Relaxed structures from a DFT study of the aqueous equilibrium [Ge(H2O)4]²⁺ ⇌ [Ge(OH)(H2O)2]⁺ + H2O + H⁺

They can include metastable forms and fragments. Learned potentials proposed many of the starting structures.

A dissolved species (1 Ge, 10 H and 5 O atoms, charge +2, singlet), relaxed in B3LYP-D4 in a continuum of water:
16
pbc="F F F"
Ge 0.651 -0.325 -0.222
O 0.839 1.75 -1.136
O -0.818 -0.665 -2.049
O -1.141 0.567 0.324
O 1.096 0.512 1.838
O -0.421 -2.144 0.777
H 1.758 2.004 -1.328
H 0.463 2.483 -0.618
H -0.482 -0.258 -2.866
H -0.931 -1.609 -2.257
H -1.485 0.368 1.215
H -1.848 0.353 -0.314
H 2.002 0.301 2.124
H 1.015 1.479 1.915
H -0.905 -1.963 1.601
H 0.208 -2.853 0.996

A dissolved species (1 Ge, 8 H and 4 O atoms, charge +2, singlet), relaxed in B3LYP-D4 in a continuum of water:
13
pbc="F F F"
Ge -0.176 -0.949 -0.414
O -1.679 -0.865 1.286
O 0.986 -0.059 1.057
O -1.106 0.845 -0.721
O 1.276 0.056 -1.846
H -2.341 -1.578 1.24
H -1.282 -0.93 2.173
H 1.939 -0.269 1.016
H 0.917 0.912 1.144
H -0.608 1.585 -1.116
H -1.643 1.194 0.016
H 1.945 0.644 -1.45
H 1.772 -0.586 -2.384

A dissolved species (1 Ge, 6 H and 3 O atoms, charge +2, singlet), relaxed in B3LYP-D4 in a continuum of water:
10
pbc="F F F"
Ge 1.303 0.029 0.338
O 0.451 0.752 -1.36
O 0.113 -1.609 0.094
O -0.265 0.86 1.342
H 0.734 1.639 -1.656
H -0.822 -1.487 -0.166
H -0.287 0.734 2.311
H 0.47 -2.345 -0.441
H -0.52 0.702 -1.473
H -1.176 0.726 1.012

A dissolved species (1 Ge, 10 H and 5 O atoms, charge +2, singlet), relaxed in B3LYP-D4 in a continuum of water:
16
pbc="F F F"
Ge -0.428 -0.587 -0.258
O 0.145 0.794 -2.031
O 0.719 0.908 0.616
O -0.345 -1.175 1.976
O 1.672 -1.351 -0.587
O -2.084 1.003 0.275
H 0.701 0.342 -2.69
H -0.635 1.109 -2.52
H 0.901 1.642 -0.001
H 0.362 1.302 1.434
H 0.549 -1.322 2.332
H -0.831 -2.001 2.144
H 2.322 -1.11 0.097
H 1.719 -2.32 -0.668
H -1.854 1.929 0.086
H -2.914 0.839 -0.205

A dissolved species with 12 outer waters (1 Ge, 32 H and 16 O atoms, charge +2, singlet), relaxed in B3LYP-D4 in a continuum of water:
49
pbc="F F F"
Ge 0.756 -1.827 0.295
O -0.927 -1.212 1.895
O 1.464 -0.06 0.919
O -0.55 -0.943 -0.983
O 2.071 -1.691 -1.464
H -1.455 -2.033 2.072
H -0.564 -0.866 2.754
H 2.344 0.276 0.57
H 0.834 0.737 0.881
H -0.104 -0.39 -1.705
H -1.251 -0.351 -0.55
H 1.846 -0.919 -2.044
H 3.045 -1.614 -1.249
O 1.696 2.592 -1.28
H 1.731 3.499 -1.62
H 1.034 2.592 -0.548
O -2.411 -3.466 1.87
H -3.234 -3.475 2.382
H -2.687 -3.288 0.935
O -0.043 2.058 0.783
H -0.944 1.741 0.562
H -0.086 2.384 1.713
O 0.306 0.736 -5.33
H 0.78 0.113 -5.904
H -0.631 0.593 -5.538
O 4.651 -1.243 -0.939
H 4.453 -0.343 -0.591
H 5.014 -1.735 -0.186
O -2.289 0.495 0.329
H -3.198 0.217 0.072
H -2.027 -0.073 1.094
O 3.632 1.144 -0.023
H 3.089 1.783 -0.549
H 4.089 1.672 0.65
O 0.894 0.384 -2.688
H 1.169 1.254 -2.312
H 0.676 0.516 -3.643
O -0.049 2.661 3.464
H -0.832 3.11 3.825
H 0.704 3.194 3.766
O 0.02 -0.063 4.144
H 0.937 -0.303 4.348
H 0.045 0.901 3.947
O -4.699 -0.584 -0.496
H -5.422 -0.661 0.146
H -5.11 -0.225 -1.299
O -2.986 -2.815 -0.743
H -3.623 -2.07 -0.695
H -2.157 -2.399 -1.036

A dissolved species with 12 outer waters (1 Ge, 32 H and 16 O atoms, charge +2, singlet), relaxed in B3LYP-D4 in a continuum of water:
49
pbc="F F F"
Ge -0.119 -2.221 -0.742
O -1.36 -2.086 0.766
O 1.248 -1.461 0.475
O -0.651 -0.421 -1.407
O 3.29 -0.526 -2.651
H -2.353 -2.267 0.691
H -1.202 -1.51 1.592
H 2.207 -1.665 0.228
H 1.235 -0.451 0.654
H 0.106 0.192 -1.687
H -1.335 0.158 -0.913
H 3.553 -0.963 -1.811
H 4.109 -0.101 -2.995
O -2.338 1.182 -0.302
H -2.372 1.946 -0.931
H -3.254 0.796 -0.276
O -1.158 -0.673 2.92
H -1.052 0.284 2.674
H -0.415 -0.895 3.502
O 4.148 0.671 1.26
H 3.197 0.924 1.241
H 4.373 0.594 2.2
O 1.435 1.089 0.796
H 1.396 1.34 -0.156
H 0.634 1.475 1.225
O -4.787 0.034 -0.219
H -5.168 -0.076 -1.103
H -4.586 -0.88 0.093
O -0.949 1.798 1.906
H -1.558 1.67 1.13
H -1.223 2.615 2.35
O -3.799 -1.435 3.404
H -2.854 -1.16 3.37
H -3.856 -2.065 4.138
O 1.356 1.153 -1.954
H 1.241 1.853 -2.614
H 2.118 0.579 -2.264
O -3.946 -2.349 0.879
H -4.005 -2.12 1.848
H -4.366 -3.216 0.772
O 3.783 -1.618 -0.128
H 4.066 -0.844 0.43
H 4.346 -2.366 0.122
O 5.605 0.674 -3.617
H 5.509 1.63 -3.754
H 5.864 0.331 -4.487
O -2.35 3.291 -2.042
H -1.954 3.061 -2.898
H -1.811 4.031 -1.717

A dissolved species with 12 outer waters (1 Ge, 34 H and 17 O atoms, charge +2, singlet), relaxed in B3LYP-D4 in a continuum of water:
52
pbc="F F F"
Ge 1.343 -0.322 -0.382
O 1.578 1.557 -1.01
O 0.664 -0.671 -2.534
O -0.627 -0.102 -0.098
O 1.47 0.648 1.721
O 0.103 -3.733 1.504
H 1.488 1.778 -1.997
H 1.091 2.291 -0.518
H -0.159 -0.172 -2.733
H 0.418 -1.632 -2.59
H -1.069 -0.03 0.818
H -1.161 0.344 -0.83
H 2.37 1.056 1.844
H 0.803 1.336 1.965
H 0.315 -2.961 2.075
H 0.858 -3.828 0.878
O -1.046 3.484 -2.342
H -0.702 3.644 -1.431
H -1.623 4.231 -2.56
O 0.435 -1.484 3.128
H 0.732 -1.582 4.045
H 0.977 -0.757 2.741
O 1.192 2.354 -3.463
H 1.865 2.991 -3.75
H 0.396 2.893 -3.244
O -1.695 0.864 -2.251
H -2.612 0.657 -2.485
H -1.591 1.845 -2.339
O 1.999 -4.011 -0.527
H 1.368 -3.842 -1.264
H 2.285 -4.93 -0.645
O -0.62 2.337 2.374
H -0.657 2.78 3.235
H -1.252 1.584 2.417
O -1.781 -0.128 2.215
H -2.557 -0.72 2.043
H -1.123 -0.676 2.704
O -1.713 -2.802 -0.281
H -1.098 -3.184 0.403
H -1.418 -1.873 -0.341
O -3.682 -1.962 1.525
H -3.112 -2.353 0.822
H -4.468 -1.633 1.061
O 0.215 3.515 0.092
H 0.743 4.291 0.335
H -0.177 3.175 0.936
O 0.025 -3.292 -2.359
H -0.278 -3.841 -3.098
H -0.724 -3.248 -1.714
O 3.951 1.664 1.921
H 4.097 2.332 1.233
H 4.164 2.117 2.752

A dissolved species with 12 outer waters (1 Ge, 34 H and 17 O atoms, charge +2, singlet), relaxed in B3LYP-D4 in a continuum of water:
52
pbc="F F F"
Ge 2.116 0.309 -0.368
O 1.764 2.23 -0.868
O 1.317 -0.134 -2.201
O 0.253 0.235 0.29
O 2.205 1.449 2.074
O 1.123 -3.177 0.517
H 2.609 2.768 -0.989
H 1.196 2.713 -0.187
H 0.546 0.456 -2.485
H 0.996 -1.093 -2.232
H 0.033 0.227 1.269
H -0.43 -0.35 -0.168
H 3.096 1.822 2.153
H 1.617 2.223 1.936
H 0.316 -2.964 1.033
H 1.315 -4.125 0.696
O -4.136 3.81 2.385
H -4.412 3.559 3.281
H -3.91 4.751 2.456
O -1.267 -2.369 1.813
H -1.817 -2.925 2.385
H -1.174 -1.505 2.274
O -0.658 1.44 -2.958
H -1.392 1.43 -2.297
H -0.316 2.348 -2.942
O 0.415 -2.58 -2.023
H 0.737 -2.905 -1.14
H 0.563 -3.3 -2.681
O 0.803 -4.523 -3.932
H 1.681 -4.934 -3.887
H 0.184 -5.266 -3.857
O 0.389 3.339 1.081
H 0.366 4.304 1.163
H -0.546 3.02 1.204
O -2.648 1.166 -1.053
H -2.452 0.205 -0.946
H -3.558 1.219 -1.382
O -0.809 0.234 2.681
H -0.314 0.534 3.458
H -1.374 0.998 2.392
O 3.996 3.57 -1.21
H 3.88 4.407 -1.688
H 4.406 3.82 -0.366
O 1.764 -5.86 0.889
H 1.004 -6.455 0.789
H 2.116 -6.062 1.77
O -1.614 -1.327 -0.696
H -1.079 -1.872 -1.319
H -1.675 -1.849 0.138
O -2.065 2.267 1.427
H -2.355 1.906 0.556
H -2.807 2.821 1.767
